Relaxed crystal structures

BaC2 (C2/c), relaxed in r2SCAN+rVV10:
{"group": "C2/c", "cell": {"a": 7.505, "b": 4.765, "c": 8.1, "beta": 108.08}, "sites": [["Ba", "4e", 0, 0.1841, 0.25], ["C", "8f", 0.2282, 0.3507, 0.9476]]}

BaC2 (I4/mmm), relaxed in r2SCAN+rVV10:
{"group": "I4/mmm", "cell": {"a": 4.349, "c": 7.22}, "sites": [["Ba", "2a", 0, 0, 0], ["C", "4e", 0, 0, 0.4131]]}

BaNiC2 (P4/mmm), relaxed in r2SCAN+rVV10:
{"group": "P4/mmm", "cell": {"a": 4.16, "c": 4.832}, "sites": [["Ba", "1d", 0.5, 0.5, 0.5], ["Ni", "1a", 0, 0, 0], ["C", "2g", 0, 0, 0.3679]]}

BaNiC2 (P4/nmm), relaxed in r2SCAN+rVV10:
{"group": "P4/nmm", "origin": 2, "cell": {"a": 5.841, "c": 4.85}, "sites": [["Ba", "2c", 0.25, 0.25, 0.352], ["Ni", "2a", 0.75, 0.25, 0], ["C", "4f", 0.75, 0.25, 0.3687]]}

BaPtC2 (P4/nmm), relaxed in r2SCAN+rVV10:
{"group": "P4/nmm", "origin": 2, "cell": {"a": 5.853, "c": 5.167}, "sites": [["Ba", "2c", 0.25, 0.25, 0.3167], ["Pt", "2a", 0.75, 0.25, 0], ["C", "4f", 0.75, 0.25, 0.3781]]}

BaBeC3 (P4/nmm), relaxed in r2SCAN+rVV10:
{"group": "P4/nmm", "origin": 2, "cell": {"a": 5.815, "c": 5.781}, "sites": [["Ba", "2c", 0.25, 0.25, 0.4235], ["Be", "2a", 0.75, 0.25, 0], ["C", "4f", 0.75, 0.25, 0.2755], ["C", "2b", 0.75, 0.25, 0.5]]}

BaNiC2 (P-6m2), relaxed in r2SCAN+rVV10:
{"group": "P-6m2", "cell": {"a": 4.91, "c": 4.828}, "sites": [["Ba", "1d", "1/3", "2/3", 0.5], ["Ni", "1a", 0, 0, 0], ["C", "2g", 0, 0, 0.3677]]}

BaTe2 (I4/mcm), relaxed in r2SCAN+rVV10:
{"group": "I4/mcm", "cell": {"a": 7.204, "c": 8.925}, "sites": [["Ba", "4a", 0, 0, 0.25], ["Te", "8h", 0.1368, 0.6368, 0]]}

BaNiC2 (Amm2), relaxed in r2SCAN+rVV10:
{"group": "Amm2", "cell": {"a": 4.373, "b": 4.613, "c": 6.166}, "sites": [["Ba", "2a", 0, 0, 0], ["Ni", "2b", 0.5, 0, 0.6238], ["C", "4e", 0.5, 0.1436, 0.3174]]}

BaNiC2 (Cmcm), relaxed in r2SCAN+rVV10:
{"group": "Cmcm", "cell": {"a": 4.613, "b": 6.141, "c": 8.773}, "sites": [["Ba", "4a", 0, 0, 0], ["Ni", "4c", 0, 0.6263, 0.25], ["C", "8g", 0.1434, 0.3183, 0.25]]}

BaNiC2 (I-4m2), relaxed in r2SCAN+rVV10:
{"group": "I-4m2", "cell": {"a": 5.82, "c": 4.858}, "sites": [["Ba", "2c", 0, 0.5, 0.25], ["Ni", "2a", 0, 0, 0], ["C", "4e", 0, 0, 0.369]]}

BaC4 (Cmcm), relaxed in r2SCAN:
{"group": "Cmcm", "cell": {"a": 4.93, "b": 14.01, "c": 4.36}, "sites": [["Ba", "4c", 0, 0.1698, 0.25], ["C", "8f", 0, 0.3669, 0.0928], ["C", "8f", 0, 0.4554, 0.5847]]}

NaBaCoC2 (P3m1), relaxed in r2SCAN:
{"group": "P3m1", "cell": {"a": 4.957, "c": 4.872}, "sites": [["Ba", "1b", "1/3", "2/3", 0.42], ["Na", "1c", "2/3", "1/3", 0.9116], ["Co", "1a", 0, 0, -0.043], ["C", "1a", 0, 0, 0.321], ["C", "1a", 0, 0, 0.592]]}

Ba2NiC2 (P-3m1), relaxed in r2SCAN:
{"group": "P-3m1", "cell": {"a": 5.167, "c": 4.932}, "sites": [["Ba", "2d", "1/3", "2/3", 0.2854], ["Ni", "1a", 0, 0, 0], ["C", "2c", 0, 0, 0.3675]]}

Ba2NiC2Te (P2/c), relaxed in r2SCAN+rVV10:
{"group": "P2/c", "cell": {"a": 8.382, "b": 4.873, "c": 8.327, "beta": 100.42}, "sites": [["Ba", "4g", 0.2469, 0.2836, 0.0434], ["Te", "2f", 0.5, 0.7793, 0.25], ["Ni", "2e", 0, -0.0355, 0.25], ["C", "2e", 0, 0.3328, 0.25], ["C", "2e", 0, 0.594, 0.25]]}
